Relaxed structures: F-43m AlAs(110) on Pbcm CaNb2O4(100)

3 cells of AlAs(110) on 1 of CaNb2O4(100), with [001] along [001]; the film is strained by +2.9% and −1.2% in the plane and −0.8% along its normal. The learned potential PET-MAD placed the film on the substrate, for up to three pairs of terminations. DFT then relaxed up to 6 Å on each side of the interface, with the rest of the substrate held and the rest of the film rigid, and the same atoms of each slab alone.

The interface (27 Al, 27 As, 20 Ca, 40 Nb and 80 O atoms), relaxed in r2SCAN+rVV10:
194
Lattice="5.8308 0 0 0 11.8797 0 0 0 60.48" pbc="T T F"
Nb 0 8.914 7.849
Nb 2.915 8.914 7.848
O 1.459 7.575 8.514
O 4.374 7.622 8.489
O 1.456 10.199 8.493
O 4.371 10.25 8.513
Ca 4.371 0.111 10.168
Ca 1.457 5.83 10.163
Nb 1.457 8.943 10.232
Nb 4.372 8.878 10.231
O 0.011 1.627 11.07
O 2.905 1.631 11.069
O 2.923 4.316 11.068
O 5.818 4.312 11.066
O 0.023 7.585 11.053
O 2.891 7.584 11.054
O 2.938 10.239 11.057
O 5.805 10.239 11.057
Nb 4.373 2.925 11.837
Nb 1.458 3.018 11.837
Ca 4.373 5.969 12
Ca 1.456 11.853 12.003
Nb 0 8.91 12.77
Nb 2.915 8.911 12.77
O 1.461 1.709 13.488
O 4.375 1.671 13.501
O 4.374 4.231 13.488
O 1.457 4.267 13.502
O 1.459 7.638 13.602
O 4.373 7.604 13.59
O 1.456 10.216 13.592
O 4.372 10.18 13.606
Nb 0 2.97 14.332
Nb 2.915 2.97 14.332
Ca 4.373 0.043 15.103
Ca 1.458 5.897 15.103
Nb 4.373 8.865 15.265
Nb 1.458 8.954 15.265
O 0.027 1.637 16.03
O 2.888 1.637 16.03
O 2.942 4.303 16.03
O 5.804 4.303 16.03
O 0.027 7.576 16.108
O 2.888 7.576 16.108
O 2.942 10.243 16.108
O 5.804 10.243 16.108
Nb 4.373 2.925 16.873
Nb 1.458 3.014 16.873
Ca 4.373 5.983 17.035
Ca 1.458 11.837 17.035
Nb 0 8.91 17.807
Nb 2.915 8.91 17.807
O 1.458 1.704 18.526
O 4.373 4.236 18.526
O 4.373 1.661 18.557
O 1.458 4.279 18.557
O 4.373 7.601 18.63
O 1.458 10.219 18.63
O 1.458 7.644 18.661
O 4.373 10.176 18.661
Nb 0 2.97 19.38
Nb 2.915 2.97 19.38
Ca 4.373 0.043 20.152
Ca 1.458 5.897 20.152
Nb 4.373 8.865 20.314
Nb 1.458 8.954 20.314
O 0.027 1.637 21.079
O 2.888 1.637 21.079
O 2.942 4.303 21.079
O 5.804 4.303 21.079
O 0.027 7.576 21.157
O 2.888 7.576 21.157
O 2.942 10.243 21.157
O 5.804 10.243 21.157
Nb 4.373 2.925 21.922
Nb 1.458 3.014 21.922
Ca 4.373 5.983 22.084
Ca 1.458 11.837 22.084
Nb 0 8.91 22.856
Nb 2.915 8.91 22.856
O 1.458 1.704 23.574
O 4.373 1.661 23.605
O 4.373 4.236 23.574
O 1.458 4.279 23.605
O 1.458 7.644 23.71
O 4.373 7.601 23.679
O 1.458 10.219 23.679
O 4.373 10.176 23.71
Nb 0 2.97 24.429
Nb 2.915 2.97 24.429
Ca 4.373 0.043 25.2
Ca 1.458 5.897 25.2
Nb 4.373 8.865 25.362
Nb 1.458 8.954 25.362
O 0.027 1.637 26.127
O 2.888 1.637 26.127
O 2.942 4.303 26.127
O 5.804 4.303 26.127
O 0.027 7.576 26.205
O 2.888 7.576 26.205
O 2.942 10.243 26.205
O 5.804 10.243 26.205
Nb 4.373 2.925 26.97
Nb 1.458 3.014 26.97
Ca 4.373 5.983 27.133
Ca 1.458 11.837 27.133
Nb 0 8.91 27.904
Nb 2.915 8.91 27.904
O 1.458 1.699 28.605
O 4.375 1.657 28.639
O 4.375 4.241 28.606
O 1.459 4.286 28.64
O 4.373 7.627 28.732
O 1.458 10.191 28.734
O 1.458 7.668 28.77
O 4.373 10.148 28.771
Nb 0.005 2.971 29.456
Nb 2.915 2.971 29.456
Ca 4.375 0.029 30.244
Ca 1.462 5.902 30.253
Nb 1.458 8.946 30.436
Nb 4.374 8.864 30.437
O 0.038 1.634 31.14
O 2.885 1.631 31.135
O 2.947 4.305 31.15
O 5.808 4.303 31.155
O 0.005 7.571 31.173
O 2.915 7.571 31.176
O 2.921 10.238 31.17
O 5.827 10.239 31.168
Nb 4.376 2.925 31.958
Nb 1.463 2.999 32.018
Ca 4.38 6.029 32.132
Ca 1.458 11.79 32.095
O 1.49 1.635 33.613
O 4.34 1.688 33.593
O 4.354 4.224 33.582
O 1.496 4.208 33.693
Nb 2.966 2.932 34.418
Nb 5.797 2.92 34.457
As 5.459 8.79 36.354
As 5.453 0.959 36.478
As 5.447 4.742 36.518
Al 1.217 2.842 36.869
Al 0.822 6.787 37.001
Al 0.811 10.797 37.01
Al 4.164 0.891 38.546
Al 4.152 8.785 38.475
Al 4.146 4.796 38.567
As 2.688 6.798 38.566
As 2.69 10.776 38.562
As 2.722 2.838 38.736
As 5.566 8.783 40.533
As 5.587 0.838 40.569
Al 1.182 2.838 40.627
As 5.589 4.843 40.573
Al 1.225 6.82 40.58
Al 1.228 10.746 40.579
Al 4.141 0.858 42.56
As 2.683 2.837 42.56
Al 4.141 4.817 42.56
As 2.683 6.797 42.56
Al 4.141 8.777 42.56
As 2.683 10.757 42.56
As 5.598 0.858 44.547
Al 1.225 2.837 44.547
As 5.598 4.817 44.547
Al 1.225 6.797 44.547
As 5.598 8.777 44.547
Al 1.225 10.757 44.547
Al 4.141 0.858 46.534
As 2.683 2.837 46.534
Al 4.141 4.817 46.534
As 2.683 6.797 46.534
Al 4.141 8.777 46.534
As 2.683 10.757 46.534
As 5.57 0.859 48.537
Al 1.211 2.839 48.501
As 5.57 4.819 48.537
Al 1.211 6.799 48.501
As 5.57 8.779 48.537
Al 1.211 10.759 48.501
As 2.695 2.834 50.489
As 2.695 6.794 50.489
As 2.695 10.754 50.489
Al 4.157 0.854 50.594
Al 4.157 4.814 50.594
Al 4.157 8.774 50.594
Al 0.797 2.836 52
Al 0.797 6.795 52
Al 0.797 10.755 52
As 5.448 0.853 52.684
As 5.448 4.813 52.684
As 5.448 8.773 52.684

The strained slab of F-43m AlAs(110) alone (27 Al and 27 As atoms), relaxed in r2SCAN+rVV10:
54
Lattice="5.8308 0 0 0 11.8797 0 0 0 30.24" pbc="T T F"
As 5.455 0.835 6.985
As 5.454 4.795 6.985
As 5.455 8.754 6.985
Al 0.805 2.817 7.668
Al 0.805 6.777 7.668
Al 0.805 10.737 7.668
Al 4.168 0.836 9.074
Al 4.168 4.795 9.074
Al 4.167 8.755 9.074
As 2.704 2.815 9.177
As 2.704 6.775 9.178
As 2.704 10.736 9.178
As 5.586 0.841 11.131
As 5.586 4.8 11.131
As 5.586 8.761 11.131
Al 1.227 2.82 11.165
Al 1.226 6.781 11.165
Al 1.227 10.74 11.165
Al 4.152 0.839 13.13
As 2.695 2.819 13.13
Al 4.152 4.799 13.13
As 2.695 6.779 13.13
Al 4.152 8.759 13.13
As 2.695 10.739 13.13
As 5.61 0.839 15.118
Al 1.237 2.819 15.118
As 5.61 4.799 15.118
Al 1.237 6.779 15.118
As 5.61 8.759 15.118
Al 1.237 10.739 15.118
Al 4.152 0.839 17.105
As 2.695 2.819 17.105
Al 4.152 4.799 17.105
As 2.695 6.779 17.105
Al 4.152 8.759 17.105
As 2.695 10.739 17.105
As 5.582 0.841 19.107
Al 1.223 2.821 19.072
As 5.582 4.801 19.107
Al 1.223 6.781 19.072
As 5.582 8.761 19.107
Al 1.223 10.74 19.072
As 2.707 2.815 21.06
As 2.707 6.775 21.06
As 2.707 10.735 21.06
Al 4.169 0.835 21.165
Al 4.169 4.795 21.165
Al 4.169 8.755 21.165
Al 0.808 2.817 22.571
Al 0.808 6.777 22.571
Al 0.808 10.737 22.571
As 5.46 0.835 23.255
As 5.46 4.795 23.255
As 5.46 8.754 23.255

The interface (27 Al, 27 As, 20 Ca, 40 Nb and 80 O atoms), relaxed in r2SCAN+rVV10:
194
Lattice="5.8308 0 0 0 11.8797 0 0 0 57.6" pbc="T T F"
Nb 1.459 8.869 6.553
Nb 4.375 8.962 6.553
O 2.969 7.565 7.225
O 5.784 7.565 7.224
O 0.051 10.262 7.229
O 2.867 10.26 7.23
Ca 4.377 5.954 8.321
Ca 1.462 11.871 8.328
Nb 0 8.913 8.97
Nb 2.916 8.912 8.97
O 1.456 1.699 9.726
O 4.369 4.249 9.726
O 4.37 1.692 9.762
O 1.453 4.255 9.759
O 1.458 7.647 9.787
O 4.374 7.618 9.782
O 1.457 10.205 9.786
O 4.372 10.175 9.794
Nb 2.914 2.973 10.485
Nb 5.829 2.974 10.485
Ca 4.374 0.062 11.274
Ca 1.458 5.883 11.273
Nb 1.457 8.948 11.465
Nb 4.373 8.873 11.465
O 0.023 1.648 12.189
O 2.896 1.648 12.19
O 2.937 4.294 12.191
O 5.81 4.294 12.192
O 0.022 7.573 12.287
O 2.896 7.572 12.288
O 2.937 10.247 12.29
O 5.809 10.247 12.29
Nb 4.373 2.925 13.042
Nb 1.458 3.014 13.042
Ca 4.373 5.983 13.205
Ca 1.458 11.837 13.205
Nb 0 8.91 13.976
Nb 2.915 8.91 13.976
O 1.458 1.704 14.695
O 4.373 1.661 14.726
O 4.373 4.236 14.695
O 1.458 4.279 14.726
O 1.458 7.644 14.83
O 4.373 7.601 14.8
O 1.458 10.219 14.8
O 4.373 10.176 14.83
Nb 0 2.97 15.549
Nb 2.915 2.97 15.549
Ca 4.373 0.043 16.321
Ca 1.458 5.897 16.321
Nb 4.373 8.865 16.483
Nb 1.458 8.954 16.483
O 0.027 1.637 17.248
O 2.888 1.637 17.248
O 2.942 4.303 17.248
O 5.804 4.303 17.248
O 0.027 7.576 17.326
O 2.888 7.576 17.326
O 2.942 10.243 17.326
O 5.804 10.243 17.326
Nb 4.373 2.925 18.091
Nb 1.458 3.014 18.091
Ca 4.373 5.983 18.253
Ca 1.458 11.837 18.253
Nb 0 8.91 19.025
Nb 2.915 8.91 19.025
O 1.458 1.704 19.744
O 4.373 4.236 19.744
O 4.373 1.661 19.774
O 1.458 4.279 19.774
O 4.373 7.601 19.848
O 1.458 10.219 19.848
O 1.458 7.644 19.879
O 4.373 10.176 19.879
Nb 0 2.97 20.598
Nb 2.915 2.97 20.598
Ca 4.373 0.043 21.369
Ca 1.458 5.897 21.369
Nb 4.373 8.865 21.532
Nb 1.458 8.954 21.532
O 0.027 1.637 22.297
O 2.888 1.637 22.297
O 2.942 4.303 22.297
O 5.804 4.303 22.297
O 0.027 7.576 22.374
O 2.888 7.576 22.374
O 2.942 10.243 22.374
O 5.804 10.243 22.374
Nb 4.373 2.925 23.139
Nb 1.458 3.014 23.139
Ca 4.373 5.983 23.302
Ca 1.458 11.837 23.302
Nb 0 8.91 24.073
Nb 2.915 8.91 24.073
O 1.458 1.704 24.792
O 4.373 1.661 24.823
O 4.373 4.236 24.792
O 1.458 4.279 24.823
O 1.458 7.644 24.927
O 4.373 7.601 24.897
O 1.458 10.219 24.897
O 4.373 10.176 24.927
Nb 0 2.97 25.646
Nb 2.915 2.97 25.646
Ca 4.373 0.043 26.418
Ca 1.458 5.897 26.418
Nb 4.373 8.865 26.58
Nb 1.458 8.954 26.58
O 0.024 1.633 27.318
O 2.888 1.634 27.32
O 2.938 4.305 27.319
O 5.801 4.307 27.316
O 0.025 7.603 27.438
O 2.889 7.603 27.438
O 2.941 10.219 27.437
O 5.806 10.219 27.436
Nb 4.374 2.925 28.146
Nb 1.448 3.015 28.145
Ca 4.366 6.015 28.354
Ca 1.462 11.809 28.354
Nb 0 8.914 29.188
Nb 2.916 8.914 29.191
O 1.44 1.719 29.79
O 4.382 1.659 29.841
O 4.373 4.229 29.776
O 1.434 4.286 29.827
O 1.457 7.648 29.936
O 4.378 7.638 29.872
O 1.455 10.19 29.875
O 4.374 10.182 29.935
Nb 2.911 2.973 30.595
Nb 5.823 2.981 30.639
Ca 1.347 5.965 31.448
Ca 4.466 11.871 31.452
O 2.889 4.261 32.205
O 3.003 1.73 32.267
O 5.734 1.728 32.346
O 5.811 4.276 32.317
Nb 1.488 2.941 33.08
Nb 4.313 3.073 33.138
As 0.248 6.831 34.72
As 0.165 10.944 34.73
Al 1.602 1.061 35.2
Al 1.706 4.82 35.173
As 5.83 2.991 35.302
Al 1.299 8.9 35.378
Al 4.7 6.892 36.825
As 3.2 8.894 36.915
Al 4.673 10.897 36.856
As 3.114 0.916 37.103
As 3.15 4.992 37.12
Al 4.439 2.945 37.255
As 0.188 6.956 38.948
Al 1.642 0.914 39.047
Al 1.646 4.998 39.041
Al 1.727 8.891 38.963
As 0.19 10.832 38.956
As 0.255 2.953 39.057
As 3.137 0.974 40.991
Al 4.595 2.954 40.991
As 3.137 4.934 40.991
Al 4.595 6.914 40.991
As 3.137 8.894 40.991
Al 4.595 10.874 40.991
Al 1.68 0.974 42.978
As 0.222 2.954 42.978
Al 1.68 4.934 42.978
As 0.222 6.914 42.978
Al 1.68 8.894 42.978
As 0.222 10.874 42.978
As 3.137 0.974 44.966
Al 4.595 2.954 44.966
As 3.137 4.934 44.966
Al 4.595 6.914 44.966
As 3.137 8.894 44.966
Al 4.595 10.874 44.966
Al 1.666 0.976 46.933
Al 1.666 4.935 46.933
Al 1.666 8.895 46.933
As 0.194 2.956 46.968
As 0.194 6.915 46.968
As 0.194 10.875 46.968
As 3.15 0.97 48.92
As 3.15 4.93 48.92
As 3.15 8.89 48.92
Al 4.612 2.95 49.026
Al 4.612 6.91 49.026
Al 4.612 10.87 49.026
Al 1.251 0.972 50.431
Al 1.251 4.932 50.431
Al 1.251 8.892 50.431
As 0.072 2.95 51.116
As 0.072 6.909 51.116
As 0.072 10.869 51.116
